Relaxed crystal structures

Li2MgGa4Te8 (P1), relaxed in r2SCAN:
{"group": "P1", "cell": {"a": 12.599, "b": 6.295, "c": 7.408, "alpha": 64.84, "beta": 115.14, "gamma": 89.98}, "sites": [["Mg", "1a", 0, 0, 0], ["Li", "1a", 0.5178, -0.0031, 0.025], ["Li", "1a", 0.3869, 0.742, 0.5175], ["Ga", "1a", 0.2573, 0.5076, 0.0073], ["Ga", "1a", 0.759, 0.4889, 0.0162], ["Ga", "1a", 0.1289, 0.2532, 0.5136], ["Ga", "1a", 0.6379, 0.2414, 0.5098], ["Te", "1a", 0.1966, 0.1382, 0.2652], ["Te", "1a", 0.9405, 0.6095, 0.2795], ["Te", "1a", 0.0664, 0.8658, 0.7374], ["Te", "1a", 0.8106, 0.4062, 0.7378], ["Te", "1a", 0.713, 0.1158, 0.2837], ["Te", "1a", 0.4474, 0.6043, 0.2634], ["Te", "1a", 0.5807, 0.8718, 0.7653], ["Te", "1a", 0.3142, 0.3669, 0.7666]]}

Mg4InGa7Te16 (P-4), relaxed in r2SCAN:
{"group": "P-4", "cell": {"a": 8.804, "c": 11.94}, "sites": [["In", "1a", 0, 0, 0], ["Ga", "1c", 0.5, 0.5, 0], ["Ga", "2g", 0, 0.5, 0.4988], ["Ga", "4h", 0.2539, 0.2508, 0.2531], ["Mg", "4h", 0.2518, 0.2518, 0.7473], ["Te", "4h", 0.0118, 0.7278, 0.8786], ["Te", "4h", 0.5131, 0.244, 0.8838], ["Te", "4h", 0.5113, 0.7406, 0.3898], ["Te", "4h", 0.0128, 0.2427, 0.3848]]}

Mg3BeGa8Te16 (P-4), relaxed in r2SCAN:
{"group": "P-4", "cell": {"a": 8.631, "c": 11.906}, "sites": [["Be", "1a", 0, 0, 0], ["Mg", "1c", 0.5, 0.5, 0], ["Mg", "2g", 0, 0.5, 0.4985], ["Ga", "1b", 0, 0, 0.5], ["Ga", "1d", 0.5, 0.5, 0.5], ["Ga", "2g", 0, 0.5, 1.0032], ["Ga", "4h", 0.2436, 0.2461, 0.2467], ["Te", "4h", 0.2421, 0.9916, 0.1215], ["Te", "4h", 0.7606, 0.4884, 0.138], ["Te", "4h", 0.7623, 0.9842, 0.6369], ["Te", "4h", 0.2588, 0.4938, 0.638]]}

Mg3ZnInGa7Te16 (P-4), relaxed in r2SCAN:
{"group": "P-4", "cell": {"a": 8.755, "c": 11.947}, "sites": [["Zn", "1a", 0, 0, 0], ["Mg", "1c", 0.5, 0.5, 0], ["Mg", "2g", 0, 0.5, 0.4991], ["In", "1b", 0, 0, 0.5], ["Ga", "1d", 0.5, 0.5, 0.5], ["Ga", "2g", 0, 0.5, 0.0002], ["Ga", "4h", 0.2482, 0.2519, 0.2459], ["Te", "4h", 0.2534, 0.9937, 0.1296], ["Te", "4h", 0.7605, 0.4896, 0.1334], ["Te", "4h", 0.7506, 0.9876, 0.6446], ["Te", "4h", 0.2609, 0.495, 0.6361]]}

Mg4InGa7Te16 (P-4), relaxed in r2SCAN:
{"group": "P-4", "cell": {"a": 8.844, "c": 11.891}, "sites": [["Mg", "1a", 0, 0, 0], ["Mg", "1c", 0.5, 0.5, 0], ["Mg", "2g", 0, 0.5, 0.5006], ["In", "1b", 0, 0, 0.5], ["Ga", "1d", 0.5, 0.5, 0.5], ["Ga", "2g", 0, 0.5, -0.0017], ["Ga", "4h", 0.2513, 0.2547, 0.2475], ["Te", "4h", 0.2618, 0.996, 0.1358], ["Te", "4h", 0.7615, 0.4908, 0.1321], ["Te", "4h", 0.7501, 0.9919, 0.6436], ["Te", "4h", 0.2629, 0.4942, 0.6353]]}

Mg4InGa7Te16 (P1), relaxed in r2SCAN:
{"group": "P1", "cell": {"a": 8.758, "b": 8.76, "c": 12.036, "alpha": 89.99, "beta": 90, "gamma": 89.96}, "sites": [["Mg", "1a", 0, 0, 0], ["In", "1a", 0.2439, 0.2571, 0.745], ["Mg", "1a", 0.7514, 0.7501, 0.7446], ["Mg", "1a", 0.2508, 0.7586, 0.2448], ["Mg", "1a", 0.7438, 0.2498, 0.2485], ["Ga", "1a", 0.4942, 0.5071, -0.0007], ["Ga", "1a", -0.0045, 0.5012, 0.4905], ["Ga", "1a", 0.5, 0.0072, 0.4938], ["Ga", "1a", 0.2535, 0.2503, 0.2466], ["Ga", "1a", 0.7411, 0.7574, 0.2472], ["Ga", "1a", 0.2441, 0.7483, 0.7499], ["Ga", "1a", 0.75, 0.2595, 0.7381], ["Te", "1a", 0.0085, 0.7335, 0.8769], ["Te", "1a", 0.9815, 0.2738, 0.8772], ["Te", "1a", 0.7285, 0.9922, 0.1165], ["Te", "1a", 0.2711, 0.0176, 0.1148], ["Te", "1a", 0.512, 0.2469, 0.8796], ["Te", "1a", 0.4869, 0.7596, 0.879], ["Te", "1a", 0.2381, 0.4915, 0.1133], ["Te", "1a", 0.7514, 0.5147, 0.1139], ["Te", "1a", 0.5067, 0.7446, 0.3865], ["Te", "1a", 0.4855, 0.2681, 0.3866], ["Te", "1a", 0.737, 0.4945, 0.6036], ["Te", "1a", 0.2598, 0.5173, 0.6043], ["Te", "1a", 0.0112, 0.2438, 0.3792], ["Te", "1a", 0.9856, 0.7599, 0.3788], ["Te", "1a", 0.2391, 0.9893, 0.6107], ["Te", "1a", 0.7546, 0.015, 0.611]]}

Mg4InGa7Te16 (P-4), relaxed in r2SCAN:
{"group": "P-4", "cell": {"a": 8.518, "c": 12.65}, "sites": [["In", "1a", 0, 0, 0], ["Ga", "1c", 0.5, 0.5, 0], ["Ga", "2g", 0, 0.5, -0.0031], ["Ga", "1b", 0, 0, 0.5], ["Ga", "1d", 0.5, 0.5, 0.5], ["Ga", "2g", 0, 0.5, 0.5007], ["Mg", "4h", 0.2529, 0.2521, 0.7485], ["Te", "4h", 0.0237, 0.7392, 0.8658], ["Te", "4h", 0.5209, 0.2483, 0.876], ["Te", "4h", 0.5231, 0.7489, 0.3749], ["Te", "4h", 0.0203, 0.2504, 0.3747]]}

Mg4InGa7Te16 (P1), relaxed in r2SCAN:
{"group": "P1", "cell": {"a": 12.362, "b": 6.179, "c": 12.056, "alpha": 89.99, "beta": 90.05, "gamma": 90}, "sites": [["In", "1a", 0.0018, -0.0041, 0.002], ["Mg", "1a", 0.4979, 0.0036, 0.0015], ["Mg", "1a", 0.2517, 0.4997, 0.4971], ["Mg", "1a", 0.7488, 0.499, 0.5024], ["Mg", "1a", 0.2516, 0.0032, 0.7465], ["Ga", "1a", -0.0013, 0.0087, 0.4992], ["Ga", "1a", 0.5014, -0.0097, 0.4994], ["Ga", "1a", 0.2538, 0.5004, 0.0059], ["Ga", "1a", 0.7474, 0.4987, -0.001], ["Ga", "1a", -0.0027, 0.4989, 0.2564], ["Ga", "1a", 0.5025, 0.5012, 0.2519], ["Ga", "1a", 0.7493, -0.0054, 0.7471], ["Te", "1a", 0.1352, 0.251, 0.1425], ["Te", "1a", 0.8616, 0.7466, 0.1378], ["Te", "1a", 0.1227, 0.7131, 0.8717], ["Te", "1a", 0.8745, 0.2704, 0.8638], ["Te", "1a", 0.6372, 0.2533, 0.1361], ["Te", "1a", 0.365, 0.7502, 0.1417], ["Te", "1a", 0.6263, 0.73, 0.8646], ["Te", "1a", 0.3769, 0.2842, 0.8725], ["Te", "1a", 0.3917, 0.738, 0.629], ["Te", "1a", 0.1097, 0.2611, 0.6275], ["Te", "1a", 0.3807, 0.2277, 0.3636], ["Te", "1a", 0.1209, 0.7729, 0.364], ["Te", "1a", 0.8866, 0.754, 0.635], ["Te", "1a", 0.6139, 0.2436, 0.6365], ["Te", "1a", 0.8706, 0.2269, 0.3628], ["Te", "1a", 0.6283, 0.7711, 0.3629]]}
